Relaxed structures from a DFT study of C substituting for Si at the Σ5 (210)[001] symmetric tilt grain boundary in fluorite NiSi2

They can include metastable forms and reference structures, such as a clean host or a free molecule. Learned potentials proposed many of the starting structures, and made any amorphous part.

A periodic cell (CNi84Si167), relaxed in r2SCAN with the first 42 atoms held:
252
Lattice="10.7722 0 0 5.3861 12.0437 0 0 0 25.7388" pbc="T T T"
Si 12.147 4.046 0.102
Si 4.014 4.057 0.12
Ni 2.696 5.966 0.09
Si 9.455 10.068 0.102
Si 12.093 10.079 0.12
Ni 10.775 11.988 0.09
Si 9.263 4.115 0.163
Si 6.57 10.136 0.163
Si 6.797 3.93 0.279
Si 14.876 9.952 0.279
Ni 10.621 0.058 0.409
Ni 7.928 6.08 0.409
Si 1.195 1.73 1.262
Si 4.316 1.717 1.298
Si 9.155 1.817 1.287
Si 12.395 7.739 1.298
Si 6.462 7.84 1.287
Si 9.274 7.751 1.262
Ni 6.696 1.787 1.36
Ni 4.003 7.809 1.36
Ni 10.716 3.628 1.915
Ni 8.023 9.65 1.915
Ni 5.268 3.761 1.99
Ni 13.347 9.783 1.99
Si 3.988 5.501 23.761
Si 6.817 5.533 23.784
Si 9.336 5.643 23.813
Si 12.13 5.596 23.805
Si 12.068 11.523 23.761
Si 9.437 11.618 23.805
Si 14.896 11.555 23.784
Si 6.643 11.665 23.813
Ni 5.478 3.757 24.126
Ni 10.667 3.772 24.136
Ni 7.974 9.794 24.136
Ni 13.557 9.779 24.126
Si 9.615 1.795 24.716
Si 6.922 7.817 24.716
Si 6.573 1.77 24.83
Si 3.88 7.792 24.83
Si 2.765 2.062 25.245
Si 10.844 8.084 25.245
Si 12.139 5.446 2.31
Si 3.986 5.642 2.292
Si 9.445 11.469 2.309
Si 12.063 11.665 2.294
Si 6.72 5.475 2.427
Si 9.371 5.474 2.364
Si 6.679 11.496 2.362
Si 14.801 11.497 2.428
Ni 2.698 1.212 3.018
Ni 10.779 7.235 3.012
Ni 8.154 1.221 3.225
Ni 5.459 7.243 3.226
Si 6.715 2.996 3.6
Si 14.795 9.021 3.601
Si 4.011 3.032 3.696
Si 9.453 3.021 3.745
Si 12.111 3.012 3.654
Si 6.761 9.042 3.741
Si 9.42 9.033 3.651
Si 12.086 9.056 3.694
Ni 8.101 4.844 4.209
Ni 2.658 4.872 4.151
Ni 5.411 10.866 4.205
Ni 10.733 10.896 4.151
Si 1.384 0.594 4.844
Si 4.021 0.616 4.839
Si 9.463 6.616 4.836
Si 12.104 6.638 4.83
Si 6.732 0.585 4.883
Si 9.466 0.586 4.912
Si 4.037 6.609 4.883
Si 6.77 6.606 4.911
Ni 5.381 2.388 5.491
Ni 10.834 2.387 5.518
Ni 8.144 8.409 5.513
Ni 13.455 8.412 5.49
Si 4.033 4.225 5.991
Si 6.742 4.192 6.01
Si 9.451 4.206 6.024
Si 12.151 4.23 6.01
Si 6.761 10.231 6.017
Si 12.108 10.25 5.992
Si 14.823 10.214 6.001
Si 9.456 10.256 6.01
Ni 10.795 6.002 6.634
Ni 5.39 5.975 6.688
Ni 8.097 12.028 6.655
Ni 13.476 11.994 6.678
Si 9.444 1.749 7.28
Si 1.373 1.77 7.291
Si 4.07 1.777 7.299
Si 6.745 1.761 7.284
Si 4.046 7.788 7.28
Si 6.755 7.766 7.262
Si 9.463 7.784 7.282
Si 12.14 7.797 7.297
Ni 2.719 3.611 7.781
Ni 8.103 3.577 7.78
Ni 5.413 9.602 7.766
Ni 10.795 9.636 7.781
Si 9.443 5.371 8.425
Si 12.139 5.394 8.432
Si 6.747 11.4 8.437
Si 9.441 11.412 8.448
Si 6.742 5.334 8.487
Si 4.081 5.357 8.517
Si 12.171 11.378 8.51
Si 14.82 11.365 8.483
Ni 5.426 1.123 9.084
Ni 10.772 1.127 9.075
Ni 8.101 7.128 9.056
Ni 13.489 7.156 9.087
Si 6.769 8.95 9.549
Si 1.351 2.986 9.568
Si 4.069 2.974 9.637
Si 9.442 2.968 9.612
Si 9.421 8.997 9.562
Si 12.135 9.011 9.648
Si 6.789 2.939 9.677
Si 4.082 8.975 9.651
Ni 10.78 4.793 10.194
Ni 8.08 10.786 10.237
Ni 5.436 4.72 10.281
Ni 13.523 10.763 10.283
Si 1.275 0.502 10.922
Si 4.107 0.516 10.888
Si 6.749 0.452 10.948
Si 4.045 6.459 10.937
Si 12.15 6.548 10.894
Si 9.531 0.415 11.021
Si 6.829 6.414 10.97
Si 9.376 6.499 10.96
Ni 2.647 2.26 11.254
Ni 8.199 2.27 11.334
Ni 5.493 8.287 11.272
Ni 10.694 8.306 11.255
Si 6.545 10.258 11.845
Si 12.233 4.187 11.938
Si 9.559 10.259 11.954
Si 9.36 4.229 12.08
Si 5.356 3.972 12.407
Si 13.38 9.98 12.378
Ni 5.357 0.015 12.926
Ni 13.446 6.072 12.893
Si 4.105 1.967 12.991
Si 6.671 1.95 12.992
Si 6.871 7.95 13.043
Si 4.006 7.994 12.975
Si 12.145 7.973 12.996
Si 1.366 2.008 13.114
Si 9.554 1.967 13.136
C 10.801 3.426 13.077
Ni 8.216 6.041 13.101
Si 9.388 8.1 13.149
Ni 0.132 0.017 13.213
Si 7.039 4.294 14.085
Si 14.958 10.347 14.126
Si 3.766 4.314 14.173
Si 6.968 10.244 14.159
Ni 9.436 10.238 14.221
Si 11.827 10.32 14.168
Ni 12.244 4.235 14.256
Ni 2.833 2.222 14.842
Ni 8.008 2.289 14.815
Ni 5.431 8.445 14.785
Ni 10.89 8.286 14.858
Si 12.151 6.373 15.14
Si 4.097 0.354 15.15
Si 6.662 0.521 15.196
Si 9.456 0.567 15.246
Si 9.449 6.454 15.187
Si 4.021 6.618 15.182
Si 6.803 6.567 15.19
Si 1.345 0.55 15.289
Ni 5.387 4.835 15.861
Ni 13.457 10.815 15.893
Ni 10.724 4.802 16.091
Ni 8 10.818 16.084
Si 1.358 3.033 16.428
Si 4.081 3 16.544
Si 6.71 3.016 16.52
Si 9.384 3.024 16.498
Si 4.04 9.028 16.521
Si 9.442 9.024 16.45
Si 6.704 9.021 16.605
Si 12.135 9.006 16.569
Ni 5.391 1.14 17.034
Ni 8.064 7.199 17.035
Ni 13.489 7.172 17.01
Ni 10.751 1.169 17.056
Si 4.055 5.414 17.681
Si 6.704 5.436 17.681
Si 9.393 5.433 17.732
Si 12.118 5.43 17.734
Si 9.409 11.45 17.748
Si 12.131 11.433 17.701
Si 14.775 11.45 17.707
Si 6.694 11.457 17.775
Ni 2.713 3.629 18.337
Ni 8.014 3.64 18.351
Ni 5.324 9.652 18.375
Ni 10.773 9.662 18.356
Si 1.333 1.833 18.845
Si 9.401 1.835 18.836
Si 9.411 7.843 18.843
Si 12.126 7.819 18.849
Si 4.043 1.794 18.86
Si 6.701 1.801 18.861
Si 4.007 7.812 18.865
Si 6.715 7.829 18.861
Ni 2.679 0.049 19.55
Ni 8.06 0.032 19.504
Ni 5.366 6.044 19.497
Ni 10.768 6.075 19.537
Si 6.705 4.26 20.127
Si 9.402 4.285 20.098
Si 12.12 4.268 20.127
Si 6.711 10.3 20.12
Si 9.421 10.287 20.145
Si 14.779 10.286 20.136
Si 4.022 4.246 20.15
Si 12.096 10.275 20.157
Ni 5.372 2.415 20.641
Ni 10.745 2.453 20.611
Ni 13.447 8.439 20.636
Ni 8.052 8.466 20.618
Si 6.728 0.641 21.305
Si 1.339 0.699 21.334
Si 9.402 0.665 21.286
Si 4.034 6.663 21.301
Si 6.705 6.677 21.291
Si 9.428 6.717 21.33
Si 4.001 0.672 21.365
Si 12.079 6.694 21.364
Ni 2.677 4.901 21.94
Ni 8.07 4.922 21.896
Ni 5.373 10.945 21.903
Ni 10.754 10.923 21.95
Si 6.742 3.055 22.423
Si 9.4 3.098 22.401
Si 6.704 9.117 22.407
Si 14.818 9.075 22.422
Si 4.041 3.05 22.506
Si 12.074 3.088 22.497
Si 9.383 9.103 22.503
Si 12.119 9.07 22.507
Ni 2.651 1.311 23.133
Ni 8.072 1.268 23.108
Ni 5.376 7.289 23.108
Ni 10.733 7.33 23.136

A periodic cell (CNi84Si167), relaxed in r2SCAN with the first 42 atoms held:
252
Lattice="10.7722 0 0 5.3861 12.0437 0 0 0 25.7388" pbc="T T T"
Si 12.147 4.046 0.102
Si 4.014 4.057 0.12
Ni 2.696 5.966 0.09
Si 9.455 10.068 0.102
Si 12.093 10.079 0.12
Ni 10.775 11.988 0.09
Si 9.263 4.115 0.163
Si 6.57 10.136 0.163
Si 6.797 3.93 0.279
Si 14.876 9.952 0.279
Ni 10.621 0.058 0.409
Ni 7.928 6.08 0.409
Si 1.195 1.73 1.262
Si 4.316 1.717 1.298
Si 9.155 1.817 1.287
Si 12.395 7.739 1.298
Si 6.462 7.84 1.287
Si 9.274 7.751 1.262
Ni 6.696 1.787 1.36
Ni 4.003 7.809 1.36
Ni 10.716 3.628 1.915
Ni 8.023 9.65 1.915
Ni 5.268 3.761 1.99
Ni 13.347 9.783 1.99
Si 3.988 5.501 23.761
Si 6.817 5.533 23.784
Si 9.336 5.643 23.813
Si 12.13 5.596 23.805
Si 12.068 11.523 23.761
Si 9.437 11.618 23.805
Si 14.896 11.555 23.784
Si 6.643 11.665 23.813
Ni 5.478 3.757 24.126
Ni 10.667 3.772 24.136
Ni 7.974 9.794 24.136
Ni 13.557 9.779 24.126
Si 9.615 1.795 24.716
Si 6.922 7.817 24.716
Si 6.573 1.77 24.83
Si 3.88 7.792 24.83
Si 2.765 2.062 25.245
Si 10.844 8.084 25.245
Si 12.139 5.444 2.306
Si 3.987 5.641 2.287
Si 9.447 11.466 2.309
Si 12.063 11.664 2.291
Si 6.72 5.472 2.424
Si 9.373 5.472 2.36
Si 6.678 11.494 2.358
Si 14.803 11.493 2.425
Ni 2.696 1.207 3.014
Ni 10.781 7.234 3
Ni 8.156 1.215 3.221
Ni 5.46 7.239 3.224
Si 6.717 2.991 3.592
Si 9.421 9.027 3.648
Si 14.794 9.015 3.599
Si 4.008 3.025 3.687
Si 9.454 3.014 3.741
Si 12.112 3.008 3.652
Si 6.763 9.036 3.739
Si 12.092 9.046 3.694
Ni 2.662 4.867 4.139
Ni 10.736 10.884 4.149
Ni 8.103 4.84 4.204
Ni 5.414 10.858 4.199
Si 1.382 0.587 4.843
Si 4.019 0.602 4.83
Si 9.466 6.614 4.819
Si 12.109 6.634 4.815
Si 6.736 0.571 4.875
Si 9.47 0.575 4.903
Si 4.04 6.599 4.88
Si 6.771 6.599 4.908
Ni 5.379 2.372 5.47
Ni 10.835 2.377 5.514
Ni 8.145 8.398 5.512
Ni 13.461 8.399 5.491
Si 4.037 4.215 5.976
Si 6.734 4.178 5.989
Si 9.455 4.2 6.014
Si 12.154 4.222 6
Si 6.761 10.221 6.011
Si 9.458 10.243 6.007
Si 12.109 10.23 5.992
Si 14.831 10.196 5.995
Ni 10.802 6 6.602
Ni 8.094 12.015 6.642
Ni 5.393 5.96 6.682
Ni 13.482 11.975 6.665
Si 6.744 1.739 7.256
Si 9.449 1.727 7.262
Si 1.381 1.772 7.305
Si 4.064 1.762 7.274
Si 6.756 7.748 7.259
Si 4.047 7.772 7.288
Si 9.465 7.764 7.278
Si 12.149 7.778 7.303
Ni 2.728 3.604 7.752
Ni 8.09 3.557 7.753
Ni 5.421 9.582 7.761
Ni 10.793 9.61 7.78
Si 9.437 5.364 8.372
Si 12.154 5.385 8.421
Si 6.762 11.382 8.433
Si 9.437 11.391 8.43
Si 4.07 5.349 8.51
Si 6.737 5.317 8.48
Si 12.174 11.344 8.49
Si 14.826 11.337 8.462
Ni 5.426 1.097 9.043
Ni 10.784 1.095 9.056
Ni 8.099 7.106 9.058
Ni 13.493 7.143 9.097
Si 6.787 8.948 9.54
Si 4.051 2.95 9.6
Si 6.759 2.927 9.628
Si 9.457 2.929 9.552
Si 1.381 2.997 9.63
Si 9.429 8.977 9.565
Si 4.096 8.945 9.657
Si 12.131 8.954 9.664
Ni 10.758 4.782 10.088
Ni 8.099 10.788 10.24
Ni 5.409 4.706 10.274
Ni 13.519 10.73 10.262
Si 4.187 0.45 10.89
Si 6.739 0.417 10.91
Si 9.512 0.394 10.941
Si 1.223 0.483 10.963
Si 6.837 6.366 10.97
Si 12.186 6.397 10.996
Si 4.016 6.451 10.97
Si 9.401 6.46 10.956
Ni 2.706 2.118 11.204
Ni 8.152 2.23 11.266
Ni 5.537 8.269 11.27
Ni 10.686 8.278 11.267
Si 9.418 4.131 11.801
Si 6.575 10.244 11.85
Si 9.584 10.247 11.963
Si 5.245 3.934 12.359
Si 13.391 10.012 12.372
Ni 5.424 0.022 12.977
Si 4.086 1.911 12.979
Si 6.684 1.967 12.972
Si 1.367 2.198 13.013
Si 6.933 7.889 13.034
Si 12.145 8.005 12.981
Si 4.044 8.06 12.955
Si 9.457 1.821 13.068
C 10.607 3.351 13.05
Ni 13.521 6.211 13.085
Si 9.355 8.078 13.14
Ni 0.141 0.033 13.205
Ni 8.289 5.838 13.184
Si 3.684 4.33 14.134
Si 6.834 4.28 14.1
Si 14.98 10.351 14.113
Si 6.978 10.262 14.152
Ni 9.456 10.256 14.228
Si 11.851 10.301 14.174
Si 9.518 4.207 14.331
Ni 12.162 4.229 14.285
Ni 2.813 2.244 14.82
Ni 8.033 2.371 14.828
Ni 5.476 8.449 14.771
Ni 10.874 8.28 14.855
Si 4.085 0.382 15.149
Si 12.172 6.388 15.134
Si 6.67 0.544 15.193
Si 1.332 0.585 15.228
Si 9.46 0.57 15.244
Si 4.024 6.64 15.153
Si 6.781 6.57 15.211
Si 9.437 6.576 15.28
Ni 5.358 4.837 15.866
Ni 13.468 10.832 15.879
Ni 10.665 4.826 16.137
Ni 7.996 10.854 16.076
Si 1.363 3.049 16.422
Si 4.059 3.001 16.529
Si 6.684 3.025 16.547
Si 4.051 9.029 16.501
Si 9.432 9.069 16.46
Si 9.373 2.996 16.605
Si 6.71 9.049 16.605
Si 12.14 9.014 16.557
Ni 5.389 1.152 17.025
Ni 13.489 7.184 17.003
Ni 10.744 1.188 17.051
Ni 8.046 7.214 17.055
Si 4.042 5.427 17.682
Si 6.687 5.442 17.694
Si 12.12 5.454 17.748
Si 12.13 11.443 17.692
Si 9.405 11.468 17.747
Si 14.772 11.458 17.708
Si 9.368 5.466 17.806
Si 6.69 11.475 17.766
Ni 2.702 3.643 18.329
Ni 10.773 9.673 18.348
Ni 8.006 3.645 18.371
Ni 5.319 9.664 18.368
Si 1.332 1.843 18.849
Si 4.036 1.807 18.857
Si 6.691 1.8 18.869
Si 9.396 1.821 18.876
Si 4.003 7.824 18.863
Si 6.699 7.848 18.873
Si 12.128 7.835 18.851
Si 9.413 7.864 18.858
Ni 8.051 0.033 19.506
Ni 2.677 0.058 19.548
Ni 5.359 6.054 19.499
Ni 10.772 6.094 19.556
Si 4.016 4.253 20.148
Si 6.692 4.269 20.141
Si 9.406 4.296 20.116
Si 12.116 4.274 20.133
Si 6.707 10.311 20.116
Si 9.419 10.299 20.146
Si 14.777 10.291 20.136
Si 12.092 10.278 20.157
Ni 5.363 2.42 20.642
Ni 10.743 2.458 20.619
Ni 13.447 8.447 20.638
Ni 8.05 8.477 20.619
Si 6.722 0.644 21.308
Si 1.341 0.704 21.336
Si 9.397 0.665 21.294
Si 4.029 6.669 21.303
Si 6.704 6.685 21.292
Si 9.424 6.729 21.341
Si 3.998 0.675 21.367
Si 12.084 6.703 21.374
Ni 2.677 4.902 21.941
Ni 8.068 4.928 21.898
Ni 5.373 10.951 21.899
Ni 10.753 10.926 21.95
Si 6.739 3.058 22.424
Si 9.395 3.1 22.408
Si 6.701 9.124 22.409
Si 14.819 9.08 22.423
Si 4.038 3.052 22.51
Si 12.075 3.089 22.502
Si 9.383 9.108 22.507
Si 12.118 9.073 22.509
Ni 2.652 1.311 23.135
Ni 8.07 1.27 23.109
Ni 5.376 7.291 23.107
Ni 10.732 7.334 23.14

A periodic cell (CNi84Si167), relaxed in r2SCAN with the first 42 atoms held:
252
Lattice="10.7722 0 0 5.3861 12.0437 0 0 0 25.7388" pbc="T T T"
Si 12.147 4.046 0.102
Si 4.014 4.057 0.12
Ni 2.696 5.966 0.09
Si 9.455 10.068 0.102
Si 12.093 10.079 0.12
Ni 10.775 11.988 0.09
Si 9.263 4.115 0.163
Si 6.57 10.136 0.163
Si 6.797 3.93 0.279
Si 14.876 9.952 0.279
Ni 10.621 0.058 0.409
Ni 7.928 6.08 0.409
Si 1.195 1.73 1.262
Si 4.316 1.717 1.298
Si 9.155 1.817 1.287
Si 12.395 7.739 1.298
Si 6.462 7.84 1.287
Si 9.274 7.751 1.262
Ni 6.696 1.787 1.36
Ni 4.003 7.809 1.36
Ni 10.716 3.628 1.915
Ni 8.023 9.65 1.915
Ni 5.268 3.761 1.99
Ni 13.347 9.783 1.99
Si 3.988 5.501 23.761
Si 6.817 5.533 23.784
Si 9.336 5.643 23.813
Si 12.13 5.596 23.805
Si 12.068 11.523 23.761
Si 9.437 11.618 23.805
Si 14.896 11.555 23.784
Si 6.643 11.665 23.813
Ni 5.478 3.757 24.126
Ni 10.667 3.772 24.136
Ni 7.974 9.794 24.136
Ni 13.557 9.779 24.126
Si 9.615 1.795 24.716
Si 6.922 7.817 24.716
Si 6.573 1.77 24.83
Si 3.88 7.792 24.83
Si 2.765 2.062 25.245
Si 10.844 8.084 25.245
Si 12.138 5.444 2.31
Si 3.981 5.64 2.293
Si 9.445 11.466 2.311
Si 12.061 11.661 2.294
Si 6.719 5.473 2.424
Si 9.37 5.472 2.36
Si 6.677 11.494 2.364
Si 14.8 11.494 2.427
Ni 2.699 1.209 3.016
Ni 10.778 7.231 3.016
Ni 8.149 1.214 3.225
Ni 5.455 7.239 3.223
Si 6.711 2.989 3.602
Si 14.791 9.015 3.603
Si 4.011 3.026 3.697
Si 9.452 3.012 3.74
Si 12.107 3.005 3.653
Si 6.757 9.037 3.739
Si 9.416 9.028 3.651
Si 12.088 9.051 3.696
Ni 2.653 4.862 4.149
Ni 8.099 4.837 4.197
Ni 5.407 10.86 4.206
Ni 10.731 10.886 4.153
Si 1.386 0.583 4.843
Si 4.017 0.604 4.84
Si 9.46 6.604 4.838
Si 12.101 6.627 4.835
Si 6.728 0.573 4.887
Si 9.455 0.572 4.914
Si 4.03 6.599 4.879
Si 6.765 6.594 4.906
Ni 5.377 2.374 5.496
Ni 10.829 2.371 5.512
Ni 8.136 8.396 5.505
Ni 13.453 8.404 5.489
Si 4.021 4.207 5.994
Si 6.741 4.181 5.998
Si 9.447 4.196 6.009
Si 12.146 4.214 6.008
Si 6.756 10.217 6.017
Si 9.451 10.238 6.01
Si 12.099 10.234 6
Si 14.821 10.204 6.01
Ni 10.79 5.986 6.641
Ni 5.38 5.957 6.673
Ni 8.097 12.006 6.656
Ni 13.461 11.975 6.692
Si 1.364 1.742 7.287
Si 6.734 1.743 7.296
Si 9.439 1.723 7.266
Si 4.068 1.754 7.308
Si 6.746 7.747 7.255
Si 4.039 7.769 7.281
Si 9.45 7.77 7.276
Si 12.136 7.785 7.296
Ni 2.706 3.58 7.782
Ni 8.104 3.57 7.756
Ni 5.415 9.583 7.771
Ni 10.78 9.612 7.788
Si 9.451 5.356 8.433
Si 12.126 5.365 8.436
Si 6.753 11.378 8.447
Si 4.074 5.33 8.502
Si 6.726 5.314 8.47
Si 12.153 11.348 8.535
Si 14.809 11.325 8.5
Si 9.435 11.396 8.457
Ni 8.081 7.108 9.043
Ni 5.42 1.106 9.113
Ni 10.76 1.085 9.066
Ni 13.481 7.117 9.069
Si 9.453 2.929 9.543
Si 1.337 2.953 9.572
Si 4.044 2.96 9.649
Si 4.068 8.941 9.648
Si 6.767 8.941 9.556
Si 9.402 8.98 9.569
Si 6.787 2.93 9.65
Si 12.12 8.981 9.657
Ni 10.79 4.753 10.238
Ni 5.425 4.703 10.268
Ni 13.506 10.703 10.273
Ni 8.086 10.781 10.266
Si 1.272 0.498 10.914
Si 4.102 0.521 10.911
Si 4.025 6.448 10.934
Si 9.352 6.514 10.915
Si 12.17 6.553 10.89
Si 9.507 0.311 11.038
Si 6.761 0.377 10.996
Si 6.815 6.395 10.96
Ni 2.611 2.262 11.274
Ni 8.203 2.259 11.275
Ni 5.476 8.264 11.273
Ni 10.683 8.286 11.266
Si 9.252 4.234 11.848
Si 6.468 10.255 11.85
Si 12.291 4.266 11.957
Si 9.656 10.291 11.964
Si 5.311 3.95 12.375
Ni 13.46 6.133 12.95
Si 3.967 8.076 12.946
Ni 5.487 0.022 13.04
Si 4.098 1.936 12.999
Si 9.597 1.92 13.039
Si 6.722 1.991 12.97
Si 6.888 7.945 13.025
Si 12.175 8.056 12.969
C 13.436 9.528 12.958
Si 1.253 2.083 13.138
Si 9.358 8.132 13.144
Ni 8.215 5.988 13.233
Ni 5.425 11.918 13.265
Si 3.75 4.317 14.148
Si 6.886 4.313 14.123
Si 7.069 10.216 14.121
Si 12.027 10.276 14.097
Si 14.812 10.267 14.075
Si 9.674 4.237 14.158
Ni 12.163 4.248 14.217
Ni 9.461 10.262 14.211
Ni 2.796 2.249 14.836
Ni 8.144 2.423 14.783
Ni 10.894 8.309 14.837
Ni 5.43 8.432 14.759
Si 4.105 0.386 15.145
Si 12.182 6.435 15.112
Si 4.014 6.619 15.134
Si 6.73 0.586 15.153
Si 9.472 0.558 15.214
Si 6.771 6.591 15.215
Si 1.332 0.532 15.259
Si 9.442 6.594 15.271
Ni 5.37 4.823 15.868
Ni 13.463 10.877 15.902
Ni 10.711 4.829 16.071
Ni 8.015 10.841 16.081
Si 1.366 3.041 16.449
Si 9.448 9.062 16.449
Si 4.064 2.996 16.537
Si 6.737 3.027 16.506
Si 12.146 9.048 16.538
Si 4.056 9.065 16.492
Si 9.412 3.024 16.599
Si 6.704 9.039 16.579
Ni 5.426 1.167 17
Ni 8.056 7.213 17.047
Ni 13.505 7.208 16.987
Ni 10.756 1.197 17.058
Si 4.053 5.436 17.682
Si 6.693 5.445 17.689
Si 12.132 5.464 17.727
Si 12.129 11.449 17.7
Si 9.436 11.476 17.736
Si 14.786 11.472 17.704
Si 9.396 5.457 17.758
Si 6.702 11.48 17.76
Ni 2.707 3.655 18.338
Ni 10.78 9.67 18.346
Ni 8.022 3.656 18.362
Ni 5.335 9.675 18.36
Si 4.055 1.82 18.842
Si 12.137 7.838 18.838
Si 6.708 1.81 18.857
Si 9.401 1.831 18.867
Si 1.344 1.851 18.855
Si 4.013 7.834 18.851
Si 6.711 7.853 18.863
Si 9.417 7.866 18.852
Ni 8.061 0.04 19.506
Ni 2.698 0.071 19.532
Ni 5.366 6.063 19.498
Ni 10.778 6.09 19.53
Si 4.022 4.263 20.148
Si 6.704 4.276 20.13
Si 9.413 4.301 20.11
Si 12.12 4.279 20.134
Si 6.723 10.32 20.11
Si 9.425 10.3 20.14
Si 14.785 10.294 20.128
Si 12.1 10.282 20.152
Ni 5.373 2.428 20.632
Ni 10.747 2.46 20.617
Ni 13.453 8.449 20.631
Ni 8.055 8.48 20.618
Si 1.349 0.707 21.328
Si 6.727 0.65 21.305
Si 9.403 0.669 21.295
Si 4.035 6.671 21.301
Si 6.707 6.69 21.29
Si 9.43 6.728 21.327
Si 4.008 0.682 21.364
Si 12.086 6.703 21.361
Ni 2.678 4.907 21.942
Ni 8.072 4.933 21.895
Ni 10.757 10.929 21.945
Ni 5.38 10.952 21.895
Si 6.744 3.062 22.421
Si 9.396 3.103 22.406
Si 6.704 9.122 22.406
Si 14.823 9.082 22.421
Si 4.042 3.054 22.504
Si 12.079 3.091 22.503
Si 9.386 9.111 22.504
Si 12.122 9.075 22.503
Ni 2.654 1.311 23.133
Ni 8.07 1.271 23.11
Ni 5.377 7.292 23.108
Ni 10.734 7.333 23.133
